Relaxed surfaces of BaSrPtZn (R3m)

Miller indices refer to the conventional cell with roughly a = 4.5 Å, c = 24.1 Å. A slab's termination, or an adsorbate's site, needn't be the most stable one. Unless it was free, the lattice is the bulk crystal's, which may come from another functional.

A (0001) slab (2 Ba, 2 Pt, 2 Sr and 2 Zn atoms), relaxed in RPBE with the first 2 atoms held:
8
Lattice="4.4804 0 0 -2.2402 3.8801 0 0 0 27.8002" pbc="T T F"
Sr 0 0 12.02
Ba 0 2.587 15.78
Ba 0 0 7.843
Pt 0 2.587 9.92
Zn 2.24 1.293 10.005
Zn 0 0 18.008
Pt 2.24 1.293 18.072
Sr 0 2.587 19.987

A (0001) slab (2 Ba, 2 Pt, 2 Sr and 2 Zn atoms), relaxed in RPBE with the first 4 atoms held:
8
Lattice="4.4804 0 0 -2.2402 3.8801 0 0 0 27.8002" pbc="T T F"
Ba 0 0 6.593
Pt 0 2.587 8.67
Zn 2.24 1.293 8.755
Sr 0 0 10.77
Ba 0 2.587 14.885
Zn 0 0 17.099
Pt 2.24 1.293 17.155
Sr 0 2.587 19.081

A (0001) slab with O added as an adsorbate (6 Ba, 1 O, 6 Pt, 6 Sr and 6 Zn atoms), relaxed in RPBE with the first 12 atoms held:
25
Lattice="0 7.7602 0 -6.7205 3.8801 0 0 0 27.8002" pbc="T T F"
Sr -4.48 2.587 6.563
Sr 0 2.587 6.563
Sr -2.24 6.467 6.563
Zn 0 0 8.542
Pt -2.24 1.293 8.479
Zn -2.24 3.88 8.542
Pt -4.48 5.173 8.479
Pt 0 5.173 8.479
Zn -4.48 7.76 8.542
Ba -4.48 2.587 10.77
Ba 0 2.587 10.77
Ba -2.24 6.467 10.77
Sr -6.677 3.855 14.867
Sr -2.24 3.931 14.867
Sr -4.524 7.735 14.867
Zn -2.24 1.293 16.703
Pt -4.484 2.589 16.79
Pt -6.717 6.469 16.79
Pt -2.24 6.463 16.79
Zn -4.48 5.173 16.993
Zn 0 5.173 16.993
Ba -0.242 0.14 19.162
Ba -2.24 3.6 19.162
Ba -4.238 7.9 19.162
O -2.24 1.293 19.892

A (0001) slab with O added as an adsorbate (6 Ba, 1 O, 6 Pt, 6 Sr and 6 Zn atoms), relaxed in RPBE with the first 12 atoms held:
25
Lattice="0 7.7602 0 -6.7205 3.8801 0 0 0 27.8002" pbc="T T F"
Ba 0 0 6.593
Ba -2.24 3.88 6.593
Ba -4.48 7.76 6.593
Pt -4.48 2.587 8.67
Pt 0 2.587 8.67
Pt -2.24 6.467 8.67
Zn -2.24 1.293 8.755
Zn -4.48 5.173 8.755
Zn 0 5.173 8.755
Sr 0 0 10.77
Sr -2.24 3.88 10.77
Sr -4.48 7.76 10.77
Ba -4.427 2.556 14.898
Ba 0 2.648 14.898
Ba -2.294 6.436 14.898
Zn 0 0 16.867
Pt -2.264 1.307 16.958
Pt 0 5.146 16.958
Pt -4.456 5.187 16.958
Zn -2.24 3.88 17.254
Zn -4.48 7.76 17.254
Sr 0 2.227 19.155
Sr -4.792 2.766 19.155
Sr -1.929 6.647 19.155
O 0 0 19.821

A (0001) slab with O2H added as an adsorbate (6 Ba, 1 H, 2 O, 6 Pt, 6 Sr and 6 Zn atoms), relaxed in RPBE with the first 12 atoms held:
27
Lattice="0 7.7602 0 -6.7205 3.8801 0 0 0 27.8002" pbc="T T F"
Sr -4.48 2.587 6.563
Sr 0 2.587 6.563
Sr -2.24 6.467 6.563
Zn 0 0 8.542
Pt -2.24 1.293 8.479
Zn -2.24 3.88 8.542
Pt -4.48 5.173 8.479
Pt 0 5.173 8.479
Zn -4.48 7.76 8.542
Ba -4.48 2.587 10.77
Ba 0 2.587 10.77
Ba -2.24 6.467 10.77
Sr -0.045 0.042 14.905
Sr -2.242 3.845 14.905
Sr -4.437 7.8 14.905
Pt -4.465 2.606 16.782
Pt -0.006 2.587 16.782
Zn -4.481 5.19 16.83
Zn -0.001 5.189 16.804
Pt -2.252 6.495 16.782
Zn -2.241 1.31 17.208
Ba -2.157 4.223 19.311
Ba -4.809 7.686 19.311
Ba -6.483 11.418 19.31
O -0.002 5.189 19.946
O -4.483 5.19 20.496
H -4.483 5.19 21.469
